Relaxed structures from a DFT study of Ni on Mo's site in free-standing monolayer 2H-MoSe2

They can include metastable forms and reference structures, such as a clean host or a free molecule. Learned potentials proposed many of the starting structures, and made any amorphous part.

A slab (Mo35NiSe72, net moment 4 μB), relaxed in HSE06:
108
Lattice="19.6876 0 0 -9.8438 17.05 0 0 0 19" pbc="T T F"
Se 3.3 1.905 7.848
Se 6.574 1.896 7.849
Se 9.847 1.895 7.848
Se 4.929 4.745 7.849
Se 8.208 4.739 7.849
Se -1.635 4.762 7.83
Se 1.645 4.759 7.834
Se -3.282 7.581 7.849
Se 3.283 7.583 7.847
Se 6.565 7.58 7.848
Se 13.126 7.578 7.848
Se -4.92 10.417 7.849
Se -1.641 10.419 7.847
Se 1.636 10.419 7.847
Se 4.915 10.413 7.848
Se 6.529 13.243 7.828
Se -6.537 13.252 7.829
Se -0.003 13.258 7.847
Se -4.9 16.095 7.834
Se -1.635 16.101 7.847
Se 1.632 16.099 7.848
Se 4.89 16.082 7.828
Se 0.008 1.874 7.916
Se 13.123 1.891 7.85
Se 16.409 1.887 7.86
Se 11.487 4.737 7.85
Se 14.767 4.737 7.85
Se 0.001 7.585 7.85
Se 9.846 7.58 7.85
Se 8.199 10.419 7.85
Se 11.486 10.42 7.85
Se -3.275 13.258 7.851
Se 3.268 13.253 7.851
Se 9.839 13.267 7.859
Se -8.216 16.118 7.915
Se 8.204 16.103 7.923
Mo 3.352 0.009 9.499
Mo 9.843 0.001 9.499
Ni 0.261 0.149 9.499
Mo 8.211 2.843 9.499
Mo 11.485 2.84 9.5
Mo 14.761 2.843 9.5
Mo -1.663 2.908 9.5
Mo 1.684 2.898 9.499
Mo 4.937 2.851 9.499
Mo -3.276 5.688 9.499
Mo 0.002 5.689 9.499
Mo 3.283 5.693 9.499
Mo 6.568 5.689 9.499
Mo 9.847 5.685 9.499
Mo 13.128 5.686 9.5
Mo -4.923 8.524 9.499
Mo -1.642 8.529 9.499
Mo 1.642 8.529 9.499
Mo 4.922 8.524 9.499
Mo 8.203 8.526 9.499
Mo 11.488 8.526 9.5
Mo -6.556 11.369 9.5
Mo -3.279 11.363 9.499
Mo -0.003 11.365 9.499
Mo 3.274 11.36 9.499
Mo 6.549 11.361 9.5
Mo 9.842 11.361 9.5
Mo 8.142 14.144 9.5
Mo -8.156 14.155 9.5
Mo -4.916 14.207 9.499
Mo -1.636 14.208 9.499
Mo 1.631 14.205 9.5
Mo 4.909 14.2 9.5
Mo -3.272 17.046 9.499
Mo 3.27 17.04 9.5
Mo 6.477 17.029 9.5
Se 0.008 1.873 11.082
Se 3.3 1.905 11.149
Se 6.573 1.896 11.148
Se 13.123 1.891 11.149
Se 16.409 1.888 11.14
Se 4.929 4.744 11.148
Se 8.208 4.739 11.149
Se 11.487 4.737 11.149
Se 14.767 4.738 11.149
Se -3.282 7.581 11.15
Se 0.001 7.585 11.148
Se 9.846 7.58 11.149
Se -4.919 10.417 11.15
Se 8.199 10.419 11.149
Se 11.486 10.42 11.149
Se -3.275 13.258 11.148
Se 3.268 13.253 11.149
Se 9.84 13.267 11.14
Se -8.217 16.119 11.083
Se 8.204 16.102 11.078
Se 9.847 1.895 11.151
Se -1.635 4.762 11.169
Se 1.645 4.759 11.164
Se 3.283 7.582 11.151
Se 6.565 7.58 11.15
Se 13.126 7.578 11.151
Se -1.641 10.419 11.152
Se 1.636 10.418 11.152
Se 4.914 10.413 11.151
Se 6.529 13.243 11.172
Se -6.537 13.252 11.17
Se -0.003 13.257 11.152
Se -4.9 16.095 11.164
Se -1.636 16.102 11.151
Se 1.631 16.099 11.151
Se 4.889 16.082 11.172

A slab (Mo35NiSe72), relaxed in HSE06:
108
Lattice="19.6876 0 0 -9.8438 17.05 0 0 0 19" pbc="T T F"
Se 3.306 1.908 7.686
Se 6.589 1.896 7.733
Se -0.002 1.993 7.68
Se -1.659 4.775 7.724
Se 1.652 4.807 7.696
Se 4.936 4.758 7.733
Se -0.003 7.601 7.75
Se -6.538 13.226 7.725
Se -8.12 16.052 7.682
Se -4.855 16.077 7.696
Se 16.389 1.838 7.821
Se 9.86 1.894 7.768
Se 13.128 1.884 7.795
Se 8.216 4.743 7.76
Se 11.489 4.734 7.778
Se 14.76 4.722 7.785
Se -3.291 7.583 7.765
Se 3.29 7.604 7.75
Se 6.571 7.592 7.767
Se 9.845 7.582 7.778
Se 13.12 7.575 7.775
Se -4.922 10.408 7.765
Se -1.638 10.421 7.76
Se 1.646 10.432 7.767
Se 4.924 10.434 7.783
Se 8.196 10.427 7.795
Se 11.469 10.421 7.785
Se -3.263 13.247 7.751
Se 0.014 13.259 7.768
Se 3.294 13.268 7.801
Se 6.572 13.291 7.845
Se 9.786 13.274 7.821
Se -1.614 16.097 7.751
Se 1.655 16.097 7.783
Se 4.953 16.096 7.845
Se 8.385 16.207 8.083
Ni 0.5 0.289 9.156
Mo 1.646 2.911 9.315
Mo -6.5 17.02 9.316
Mo 9.845 -0.001 9.419
Mo 4.93 2.846 9.359
Mo 8.207 2.842 9.403
Mo 11.484 2.842 9.432
Mo 18 2.907 9.383
Mo -3.278 5.691 9.415
Mo 0.004 5.692 9.382
Mo 3.284 5.695 9.383
Mo 6.565 5.686 9.403
Mo 9.845 5.684 9.423
Mo 13.125 5.685 9.429
Mo -1.644 8.529 9.409
Mo 1.642 8.53 9.406
Mo 4.922 8.526 9.418
Mo 8.203 8.524 9.432
Mo 11.486 8.524 9.429
Mo 14.764 8.524 9.421
Mo -6.554 11.365 9.416
Mo -3.279 11.361 9.41
Mo -0.003 11.365 9.417
Mo 3.275 11.363 9.436
Mo 11.518 14.134 9.384
Mo -4.912 14.208 9.383
Mo -1.635 14.207 9.407
Mo 1.635 14.204 9.436
Mo -3.27 17.046 9.383
Mo 14.758 2.837 9.451
Mo 6.55 11.355 9.454
Mo 9.836 11.362 9.452
Mo 4.907 14.199 9.489
Mo 3.265 17.045 9.454
Mo 8.171 14.18 9.566
Mo 6.523 17.035 9.566
Se -0.001 1.796 10.858
Se -8.29 16.152 10.858
Se 3.261 1.883 10.966
Se 6.547 1.895 11.031
Se 1.642 4.731 11.026
Se 4.915 4.723 11.031
Se 0.002 7.574 11.047
Se -3.283 13.265 11.048
Se -4.926 16.107 11.027
Se 9.831 1.895 11.068
Se 13.111 1.898 11.098
Se 16.421 1.931 11.115
Se 8.196 4.732 11.059
Se 11.481 4.739 11.078
Se 14.77 4.75 11.08
Se -1.619 4.757 11.061
Se -3.278 7.582 11.067
Se 3.277 7.568 11.054
Se 6.557 7.566 11.068
Se 9.845 7.573 11.078
Se 13.128 7.579 11.079
Se -4.916 10.42 11.068
Se -1.644 10.417 11.065
Se 1.629 10.409 11.072
Se 4.905 10.399 11.089
Se 8.199 10.405 11.098
Se 11.498 10.416 11.08
Se 3.248 13.242 11.105
Se -6.534 13.268 11.062
Se -0.015 13.256 11.072
Se 9.882 13.255 11.116
Se -1.65 16.104 11.055
Se 1.615 16.098 11.089
Se 6.513 13.209 11.155
Se 4.853 16.085 11.155
Se 8.02 15.996 11.32

A slab (Mo35NiSe72, charge -1, net moment 1 μB), relaxed in r2SCAN+rVV10:
108
Lattice="19.822 0 0 -9.911 17.1663 0 0 0 19" pbc="T T F"
Se 3.321 1.916 7.689
Se 6.629 1.905 7.739
Se -0.003 2.039 7.663
Se -1.671 4.814 7.727
Se 4.966 4.789 7.739
Se 1.663 4.854 7.696
Se -6.6 13.32 7.733
Se -8.189 16.155 7.68
Se -4.897 16.182 7.698
Se 16.509 1.838 7.832
Se 9.928 1.904 7.776
Se 13.224 1.893 7.805
Se 14.866 4.749 7.793
Se 8.27 4.772 7.768
Se 11.57 4.763 7.786
Se -3.312 7.639 7.771
Se 6.613 7.642 7.779
Se 9.912 7.632 7.788
Se 13.212 7.625 7.783
Se -0.003 7.66 7.757
Se 3.313 7.66 7.76
Se -4.956 10.482 7.771
Se -1.648 10.496 7.768
Se 1.66 10.508 7.778
Se 4.959 10.509 7.795
Se 8.247 10.493 7.81
Se 11.548 10.49 7.795
Se -3.29 13.338 7.759
Se 9.846 13.342 7.819
Se 0.016 13.352 7.777
Se 3.325 13.362 7.816
Se -1.628 16.206 7.76
Se 1.672 16.205 7.794
Se 6.629 13.384 7.864
Se 5.01 16.206 7.867
Se 8.497 16.328 8.131
Ni 0.525 0.336 9.14
Mo 1.651 2.948 9.316
Mo -6.553 17.124 9.321
Mo 4.958 2.863 9.368
Mo 8.26 2.857 9.416
Mo 11.565 2.858 9.446
Mo 18.113 2.938 9.395
Mo -3.297 5.736 9.429
Mo 0.005 5.74 9.393
Mo 3.303 5.738 9.397
Mo 6.606 5.721 9.417
Mo 9.913 5.719 9.437
Mo 13.218 5.721 9.442
Mo -4.954 8.585 9.434
Mo -1.655 8.592 9.424
Mo 1.653 8.593 9.422
Mo 4.953 8.587 9.436
Mo 8.258 8.576 9.449
Mo 11.566 8.577 9.444
Mo -6.593 11.444 9.43
Mo -3.302 11.439 9.423
Mo -0.002 11.445 9.433
Mo 11.564 14.2 9.404
Mo -4.952 14.305 9.394
Mo -1.648 14.302 9.421
Mo -3.301 17.159 9.396
Mo 0.001 17.163 9.433
Mo 14.866 2.852 9.467
Mo 3.299 11.442 9.456
Mo 6.589 11.433 9.476
Mo 9.901 11.432 9.469
Mo 1.648 14.301 9.454
Mo 4.948 14.297 9.513
Mo 3.295 17.158 9.472
Mo 8.261 14.262 9.582
Mo 6.595 17.151 9.597
Se -8.397 16.264 10.836
Se -0.006 1.813 10.853
Se 3.27 1.89 10.974
Se 6.585 1.905 11.049
Se 1.648 4.766 11.045
Se 4.943 4.75 11.049
Se -4.975 16.213 11.046
Se 9.898 1.906 11.088
Se 13.206 1.909 11.119
Se 16.539 1.945 11.143
Se -1.63 4.796 11.081
Se 8.25 4.76 11.079
Se 11.562 4.768 11.098
Se 14.876 4.78 11.098
Se -3.299 7.637 11.088
Se 0.002 7.63 11.068
Se 3.298 7.621 11.076
Se 6.6 7.614 11.09
Se 9.914 7.621 11.1
Se 13.221 7.629 11.097
Se -4.949 10.493 11.089
Se -1.655 10.492 11.086
Se 1.64 10.483 11.095
Se 4.939 10.471 11.116
Se 8.253 10.47 11.122
Se 11.581 10.483 11.099
Se -0.015 13.348 11.094
Se 3.275 13.334 11.132
Se -6.588 13.359 11.082
Se -3.311 13.356 11.067
Se -1.667 16.213 11.073
Se 1.63 16.208 11.111
Se 6.575 13.303 11.182
Se 9.95 13.322 11.153
Se 4.898 16.198 11.181
Se 8.109 16.115 11.337

A slab (Mo35NiSe72, charge -1, net moment 3 μB), relaxed in r2SCAN+rVV10:
108
Lattice="19.822 0 0 -9.911 17.1663 0 0 0 19" pbc="T T F"
Se 3.352 1.934 7.683
Se 6.642 1.912 7.738
Se 0.012 1.993 7.673
Se -1.66 4.811 7.717
Se 1.668 4.826 7.702
Se 4.977 4.796 7.738
Se 0 7.651 7.75
Se -6.575 13.323 7.718
Se -8.178 16.178 7.672
Se -4.896 16.197 7.702
Se 16.527 1.829 7.834
Se 9.935 1.907 7.77
Se 13.231 1.892 7.798
Se 14.872 4.746 7.785
Se 8.279 4.779 7.763
Se 11.576 4.766 7.781
Se -3.31 7.633 7.766
Se 6.619 7.649 7.77
Se 9.916 7.641 7.781
Se 13.214 7.628 7.777
Se 3.312 7.652 7.751
Se -4.955 10.482 7.766
Se -1.651 10.49 7.759
Se 1.651 10.498 7.768
Se 4.95 10.499 7.784
Se 8.254 10.511 7.798
Se 11.547 10.505 7.785
Se -3.285 13.34 7.75
Se 0.007 13.346 7.768
Se 3.299 13.348 7.802
Se 6.587 13.367 7.836
Se 9.847 13.396 7.833
Se -1.627 16.207 7.751
Se 1.658 16.203 7.785
Se 4.958 16.186 7.835
Se 8.38 16.282 8.084
Ni 0.509 0.293 9.163
Mo 3.376 0.01 9.326
Mo 1.698 2.917 9.326
Mo -1.657 2.943 9.384
Mo 4.977 2.873 9.373
Mo 8.273 2.865 9.412
Mo 11.573 2.859 9.44
Mo -3.292 5.727 9.422
Mo 0.005 5.733 9.389
Mo 3.309 5.738 9.393
Mo 6.618 5.731 9.412
Mo 9.921 5.727 9.431
Mo 13.225 5.723 9.436
Mo -4.954 8.584 9.428
Mo -1.653 8.588 9.416
Mo 1.653 8.587 9.414
Mo 4.953 8.583 9.427
Mo 8.263 8.592 9.44
Mo 11.57 8.591 9.436
Mo -3.3 11.44 9.416
Mo -0.007 11.439 9.425
Mo 3.287 11.433 9.445
Mo -6.597 11.451 9.422
Mo -8.193 14.259 9.384
Mo -4.943 14.304 9.389
Mo -1.648 14.303 9.414
Mo 1.635 14.296 9.445
Mo -3.287 17.162 9.393
Mo -0.002 17.163 9.427
Mo 14.874 2.852 9.457
Mo 6.583 11.429 9.463
Mo 9.907 11.455 9.457
Mo 4.918 14.283 9.497
Mo 3.279 17.151 9.463
Mo 8.171 14.268 9.566
Mo 6.53 17.106 9.566
Se 0.004 1.796 10.87
Se -8.352 16.271 10.87
Se 3.309 1.91 10.999
Se 6.605 1.909 11.047
Se 1.657 4.755 11.037
Se 4.956 4.764 11.047
Se -4.963 16.223 11.038
Se 9.907 1.908 11.083
Se 13.216 1.907 11.109
Se 16.566 1.92 11.108
Se -1.622 4.789 11.078
Se 8.26 4.768 11.074
Se 11.57 4.771 11.091
Se 14.883 4.774 11.093
Se -3.297 7.631 11.079
Se 0.004 7.624 11.062
Se 3.298 7.619 11.071
Se 6.607 7.625 11.083
Se 9.918 7.633 11.091
Se 13.222 7.633 11.091
Se -4.95 10.494 11.08
Se -1.658 10.487 11.08
Se 1.633 10.475 11.088
Se 4.931 10.465 11.105
Se 8.26 10.49 11.11
Se 11.577 10.501 11.093
Se -0.022 13.342 11.088
Se 3.254 13.322 11.122
Se -6.575 13.367 11.077
Se -3.306 13.357 11.062
Se 9.947 13.384 11.109
Se -1.664 16.212 11.071
Se 1.618 16.203 11.105
Se 6.532 13.286 11.177
Se 4.861 16.179 11.178
Se 8.052 16.093 11.328

A slab (Mo35NiSe72, charge -1, net moment 5 μB), relaxed in r2SCAN+rVV10:
108
Lattice="19.822 0 0 -9.911 17.1663 0 0 0 19" pbc="T T F"
Se 3.293 1.901 7.847
Se 6.607 1.904 7.842
Se 9.912 1.906 7.842
Se 13.217 1.904 7.845
Se -1.651 4.792 7.83
Se 1.651 4.792 7.83
Se 4.953 4.769 7.841
Se 8.259 4.767 7.842
Se 11.565 4.767 7.843
Se 14.87 4.767 7.844
Se -3.303 7.635 7.84
Se 0 7.64 7.841
Se 3.304 7.636 7.839
Se 6.607 7.63 7.842
Se 9.911 7.63 7.842
Se 13.215 7.629 7.842
Se -4.95 10.487 7.839
Se -1.649 10.492 7.839
Se 1.65 10.492 7.84
Se 4.95 10.488 7.84
Se 8.258 10.493 7.844
Se 11.564 10.493 7.843
Se -6.586 13.339 7.831
Se -3.294 13.346 7.841
Se 0.001 13.349 7.84
Se 3.296 13.347 7.843
Se 6.587 13.341 7.834
Se 9.911 13.364 7.849
Se -4.935 16.2 7.83
Se -1.646 16.209 7.839
Se 1.647 16.209 7.841
Se 4.935 16.2 7.833
Se 0 1.913 7.877
Se 16.53 1.899 7.852
Se -8.253 16.208 7.876
Se 8.255 16.211 7.883
Ni 0.004 -0.002 9.5
Mo -1.665 2.916 9.5
Mo 1.667 2.915 9.498
Mo 4.955 2.861 9.497
Mo 8.26 2.859 9.497
Mo 11.563 2.859 9.499
Mo 14.867 2.86 9.5
Mo -3.302 5.735 9.499
Mo 0 5.737 9.498
Mo 3.302 5.735 9.497
Mo 6.606 5.723 9.497
Mo 9.911 5.722 9.498
Mo 13.217 5.723 9.498
Mo -4.953 8.584 9.498
Mo -1.652 8.59 9.498
Mo 1.652 8.59 9.498
Mo 4.954 8.584 9.498
Mo 8.258 8.584 9.498
Mo 11.564 8.583 9.498
Mo -6.595 11.439 9.498
Mo -3.298 11.44 9.498
Mo 0 11.444 9.498
Mo 3.299 11.44 9.499
Mo 6.595 11.439 9.5
Mo 9.911 11.445 9.499
Mo -8.22 14.266 9.499
Mo -4.942 14.298 9.498
Mo -1.645 14.302 9.498
Mo 1.646 14.302 9.499
Mo 4.943 14.298 9.501
Mo 8.223 14.265 9.502
Mo -6.554 17.152 9.497
Mo -3.293 17.158 9.497
Mo 0 17.164 9.498
Mo 3.294 17.158 9.501
Mo 6.552 17.151 9.503
Se 0.001 1.915 11.121
Se 3.294 1.901 11.147
Se -8.25 16.208 11.122
Se 8.256 16.21 11.122
Se 6.606 1.905 11.152
Se 9.911 1.906 11.154
Se 13.216 1.905 11.155
Se 16.53 1.901 11.15
Se -1.651 4.794 11.167
Se 1.652 4.793 11.165
Se 4.953 4.768 11.152
Se 8.258 4.767 11.153
Se 11.564 4.768 11.154
Se 14.87 4.769 11.155
Se -3.303 7.636 11.156
Se 0 7.64 11.155
Se 3.304 7.635 11.156
Se 6.607 7.629 11.153
Se 9.911 7.63 11.153
Se 13.215 7.63 11.154
Se -4.949 10.487 11.156
Se -1.649 10.492 11.157
Se 1.65 10.491 11.157
Se 4.95 10.487 11.157
Se 8.258 10.492 11.154
Se 11.565 10.492 11.154
Se -6.585 13.339 11.166
Se -3.294 13.346 11.155
Se 0 13.348 11.157
Se 3.294 13.345 11.157
Se 6.587 13.339 11.168
Se 9.913 13.363 11.151
Se -4.935 16.2 11.165
Se -1.647 16.209 11.156
Se 1.646 16.209 11.158
Se 4.933 16.199 11.17

A slab (Mo35NiSe72, charge -1, net moment 3 μB), relaxed in r2SCAN+rVV10:
108
Lattice="19.822 0 0 -9.911 17.1663 0 0 0 19" pbc="T T F"
Se 6.607 1.904 7.845
Se 9.911 1.906 7.844
Se 13.214 1.903 7.845
Se 16.526 1.898 7.848
Se -1.65 4.786 7.833
Se 1.65 4.801 7.826
Se 4.953 4.769 7.845
Se 8.259 4.767 7.846
Se 11.564 4.767 7.845
Se 14.87 4.767 7.846
Se -3.304 7.634 7.842
Se -0.002 7.639 7.844
Se 3.303 7.636 7.842
Se 6.606 7.629 7.844
Se 9.911 7.63 7.845
Se 13.215 7.629 7.845
Se -4.952 10.487 7.842
Se -1.651 10.49 7.842
Se 1.647 10.49 7.841
Se 4.947 10.486 7.841
Se 8.256 10.491 7.845
Se 11.564 10.493 7.846
Se -6.591 13.343 7.833
Se -3.296 13.344 7.844
Se -0.002 13.347 7.841
Se 3.291 13.344 7.842
Se 6.584 13.336 7.835
Se 9.907 13.362 7.848
Se -4.928 16.194 7.825
Se -1.646 16.207 7.842
Se 1.645 16.207 7.841
Se 4.931 16.199 7.835
Se 0.01 1.903 7.89
Se 3.292 1.9 7.855
Se -8.257 16.22 7.888
Se 8.233 16.197 7.863
Mo -1.674 2.908 9.5
Mo 1.67 2.935 9.5
Mo 4.958 2.862 9.5
Mo 8.26 2.858 9.501
Mo 11.562 2.858 9.501
Mo 14.866 2.857 9.5
Mo -3.301 5.733 9.5
Mo 0.001 5.735 9.5
Mo 3.301 5.735 9.501
Mo 6.605 5.723 9.501
Mo 9.911 5.722 9.501
Mo 13.216 5.722 9.501
Mo -4.954 8.584 9.501
Mo -1.654 8.588 9.501
Mo 1.65 8.589 9.501
Mo 4.953 8.584 9.501
Mo 8.257 8.583 9.501
Mo 11.564 8.584 9.501
Mo -6.595 11.441 9.5
Mo -3.3 11.438 9.501
Mo -0.002 11.442 9.501
Mo 3.296 11.439 9.5
Mo 6.592 11.435 9.5
Mo 9.908 11.445 9.5
Mo -8.229 14.261 9.499
Mo -4.943 14.3 9.5
Mo -1.647 14.3 9.501
Mo 1.644 14.3 9.5
Mo 4.938 14.295 9.5
Mo 8.22 14.267 9.499
Mo -6.533 17.144 9.5
Ni 9.838 17.125 9.499
Mo -3.294 17.156 9.5
Mo 0 17.163 9.501
Mo 3.289 17.157 9.5
Mo 6.555 17.151 9.499
Se 0.008 1.904 11.112
Se 3.292 1.9 11.145
Se -8.258 16.222 11.109
Se 8.234 16.198 11.135
Se 6.607 1.904 11.156
Se 9.911 1.905 11.157
Se 13.215 1.903 11.156
Se 16.526 1.897 11.151
Se -1.651 4.786 11.168
Se 1.65 4.8 11.175
Se 4.953 4.769 11.156
Se 8.258 4.767 11.156
Se 11.564 4.767 11.156
Se 14.87 4.766 11.155
Se -3.304 7.633 11.159
Se -0.002 7.639 11.157
Se 3.303 7.636 11.159
Se 6.606 7.63 11.157
Se 9.911 7.63 11.156
Se 13.215 7.629 11.157
Se -4.952 10.487 11.16
Se -1.651 10.49 11.16
Se 1.647 10.49 11.16
Se 4.948 10.486 11.159
Se 8.256 10.492 11.156
Se 11.563 10.494 11.155
Se -6.591 13.344 11.167
Se -3.296 13.344 11.157
Se -0.002 13.347 11.16
Se 3.292 13.344 11.158
Se 6.584 13.337 11.165
Se 9.907 13.363 11.151
Se -4.928 16.194 11.175
Se -1.646 16.207 11.159
Se 1.645 16.207 11.159
Se 4.931 16.199 11.165

A slab (Mo35NiSe72, charge -1, net moment 1 μB), relaxed in HSE06:
108
Lattice="19.6876 0 0 -9.8438 17.05 0 0 0 19" pbc="T T F"
Se 3.297 1.904 7.701
Se 6.584 1.894 7.745
Se -0.004 2.028 7.681
Se -1.658 4.791 7.734
Se 1.653 4.824 7.706
Se 4.932 4.758 7.746
Se -6.54 13.222 7.73
Se -8.145 16.048 7.702
Se -4.864 16.075 7.706
Se 16.402 1.827 7.839
Se 9.861 1.893 7.779
Se 13.136 1.883 7.807
Se 8.214 4.742 7.773
Se 11.492 4.733 7.791
Se 14.767 4.72 7.798
Se -3.288 7.588 7.777
Se -0.002 7.61 7.763
Se 3.29 7.609 7.765
Se 6.568 7.591 7.782
Se 9.845 7.582 7.792
Se 13.125 7.573 7.788
Se -4.916 10.407 7.775
Se -1.635 10.424 7.772
Se 1.647 10.435 7.781
Se 4.921 10.433 7.796
Se 8.191 10.423 7.812
Se 11.475 10.418 7.799
Se -3.263 13.247 7.763
Se 0.015 13.26 7.779
Se 3.296 13.268 7.815
Se 9.78 13.252 7.826
Se -1.616 16.097 7.763
Se 1.659 16.097 7.795
Se 6.567 13.279 7.851
Se 4.968 16.094 7.862
Se 8.415 16.199 8.106
Ni 0.502 0.331 9.159
Mo 1.643 2.932 9.323
Mo -6.508 17.01 9.326
Mo 4.926 2.846 9.369
Mo 8.206 2.839 9.413
Mo 11.487 2.839 9.442
Mo -1.684 2.93 9.394
Mo -3.276 5.699 9.428
Mo 0.005 5.706 9.395
Mo 3.283 5.703 9.397
Mo 6.562 5.684 9.415
Mo 9.847 5.682 9.434
Mo 13.13 5.682 9.44
Mo -4.918 8.525 9.433
Mo -1.642 8.535 9.423
Mo 1.642 8.536 9.42
Mo 4.919 8.527 9.433
Mo 8.201 8.519 9.446
Mo 11.49 8.519 9.441
Mo -6.54 11.363 9.426
Mo -3.276 11.361 9.421
Mo -0.002 11.368 9.43
Mo 11.515 14.106 9.397
Mo -4.912 14.206 9.392
Mo -1.634 14.206 9.417
Mo 1.635 14.204 9.447
Mo -3.275 17.043 9.393
Mo 0.002 17.048 9.428
Mo 14.767 2.836 9.463
Mo 3.274 11.362 9.45
Mo 6.539 11.352 9.469
Mo 9.838 11.351 9.462
Mo 4.908 14.197 9.502
Mo 3.271 17.043 9.464
Mo 8.174 14.153 9.564
Mo 6.541 17.028 9.585
Se -8.333 16.152 10.842
Se 0 1.819 10.865
Se 3.251 1.879 10.97
Se 6.543 1.893 11.039
Se 1.641 4.742 11.04
Se 4.911 4.72 11.042
Se -4.935 16.103 11.036
Se 9.833 1.894 11.077
Se 13.118 1.896 11.106
Se 16.43 1.927 11.126
Se 8.195 4.729 11.069
Se 11.485 4.736 11.088
Se 14.775 4.748 11.09
Se -1.619 4.771 11.077
Se -3.275 7.587 11.081
Se 0.003 7.582 11.062
Se 3.276 7.573 11.069
Se 6.555 7.564 11.081
Se 9.847 7.572 11.089
Se 13.132 7.577 11.089
Se -4.911 10.42 11.08
Se -1.642 10.422 11.077
Se 1.628 10.413 11.086
Se 4.902 10.399 11.105
Se 8.198 10.403 11.108
Se 11.505 10.414 11.088
Se 3.25 13.243 11.117
Se 9.884 13.239 11.124
Se -6.533 13.262 11.077
Se -3.284 13.266 11.056
Se -0.015 13.258 11.083
Se -1.653 16.104 11.062
Se 1.619 16.099 11.098
Se 6.518 13.208 11.17
Se 4.86 16.084 11.164
Se 8.043 16.001 11.319

A slab (Mo35NiSe72, charge -1, net moment 3 μB), relaxed in HSE06:
108
Lattice="19.6876 0 0 -9.8438 17.05 0 0 0 19" pbc="T T F"
Se 3.331 1.922 7.7
Se 0.011 1.984 7.69
Se -1.649 4.782 7.731
Se 1.658 4.796 7.717
Se -6.527 13.231 7.732
Se -8.119 16.067 7.689
Se -4.862 16.087 7.717
Se 16.413 1.821 7.844
Se 6.598 1.899 7.751
Se 9.866 1.895 7.782
Se 13.139 1.881 7.807
Se 8.222 4.747 7.775
Se 11.497 4.735 7.792
Se 14.771 4.718 7.796
Se 4.943 4.764 7.751
Se -3.287 7.583 7.779
Se 0 7.599 7.764
Se 3.289 7.601 7.764
Se 6.574 7.597 7.782
Se 9.849 7.589 7.792
Se 13.125 7.577 7.789
Se -4.921 10.412 7.779
Se -1.64 10.42 7.772
Se 1.639 10.427 7.78
Se 4.915 10.427 7.794
Se 8.198 10.438 7.807
Se 11.471 10.433 7.796
Se -3.263 13.25 7.764
Se 0.006 13.256 7.78
Se 3.275 13.257 7.81
Se 6.539 13.27 7.84
Se 9.784 13.302 7.843
Se -1.616 16.097 7.764
Se 1.644 16.093 7.794
Se 4.918 16.077 7.839
Se 8.299 16.158 8.067
Ni 0.494 0.284 9.181
Mo 3.36 0.014 9.337
Mo 1.693 2.902 9.337
Mo 8.218 2.846 9.417
Mo 11.493 2.84 9.443
Mo -1.646 2.927 9.391
Mo 4.946 2.855 9.38
Mo -3.271 5.69 9.428
Mo 0.005 5.696 9.397
Mo 3.287 5.702 9.399
Mo 6.574 5.693 9.417
Mo 9.853 5.689 9.435
Mo 13.135 5.685 9.44
Mo -4.921 8.526 9.434
Mo -1.642 8.531 9.423
Mo 1.642 8.53 9.42
Mo 4.919 8.525 9.431
Mo 8.206 8.533 9.443
Mo 11.491 8.532 9.441
Mo -6.551 11.372 9.428
Mo -3.277 11.363 9.423
Mo -0.007 11.363 9.43
Mo 3.265 11.356 9.448
Mo -8.133 14.16 9.391
Mo -4.909 14.206 9.397
Mo -1.636 14.207 9.42
Mo 1.624 14.199 9.448
Mo -3.262 17.045 9.4
Mo -0.002 17.047 9.431
Mo 14.771 2.835 9.459
Mo 6.537 11.351 9.464
Mo 9.841 11.374 9.459
Mo 4.884 14.186 9.495
Mo 3.255 17.036 9.464
Mo 8.114 14.165 9.559
Mo 6.48 16.992 9.559
Se 0.008 1.795 10.879
Se -8.285 16.16 10.88
Se 3.29 1.9 11
Se 6.562 1.897 11.047
Se 1.648 4.728 11.039
Se 4.924 4.734 11.046
Se -4.924 16.113 11.04
Se 9.841 1.896 11.08
Se 13.125 1.894 11.104
Se 16.45 1.907 11.1
Se 8.205 4.737 11.072
Se 11.49 4.739 11.087
Se 14.781 4.742 11.09
Se -1.613 4.76 11.079
Se -3.275 7.581 11.078
Se 0.004 7.574 11.062
Se 3.276 7.57 11.07
Se 6.562 7.574 11.08
Se 9.85 7.581 11.088
Se 13.131 7.581 11.089
Se -4.916 10.423 11.079
Se -1.645 10.416 11.079
Se 1.623 10.406 11.085
Se 4.898 10.395 11.101
Se 8.203 10.418 11.105
Se 11.497 10.429 11.09
Se 3.234 13.234 11.117
Se -6.528 13.274 11.079
Se -3.282 13.266 11.062
Se -0.02 13.252 11.086
Se 9.877 13.291 11.101
Se -1.65 16.102 11.07
Se 1.608 16.094 11.101
Se 6.488 13.197 11.168
Se 4.829 16.069 11.168
Se 7.995 15.982 11.311
